Relaxed crystal structures

GdReB2 (Pnma), relaxed in r2SCAN:
{"group": "Pnma", "cell": {"a": 5.94, "b": 5.326, "c": 6.483}, "sites": [["Gd", "4c", 0.0134, 0.25, 0.1602], ["Re", "4c", 0.1807, 0.25, 0.6867], ["B", "8d", 0.1307, 0.5764, 0.4632]]}

UPt (Cmcm), no spin, relaxed in r2SCAN:
{"group": "Cmcm", "cell": {"a": 4.319, "b": 9.351, "c": 4.123}, "sites": [["U", "4c", 0, 0.1085, 0.25], ["Pt", "4c", 0, 0.3911, 0.25]]}

ZrPt (Cmcm), no spin, relaxed in r2SCAN:
{"group": "Cmcm", "cell": {"a": 3.441, "b": 10.397, "c": 4.28}, "sites": [["Zr", "4c", 0, 0.1411, 0.25], ["Pt", "4c", 0, 0.4077, 0.25]]}

GdThPd2 (Amm2), relaxed in r2SCAN:
{"group": "Amm2", "cell": {"a": 4.544, "b": 3.809, "c": 10.95}, "sites": [["Gd", "2a", 0, 0, 0.14], ["Pd", "2a", 0, 0, 0.4121], ["Th", "2b", 0.5, 0, 0.8676], ["Pd", "2b", 0.5, 0, 0.5906]]}
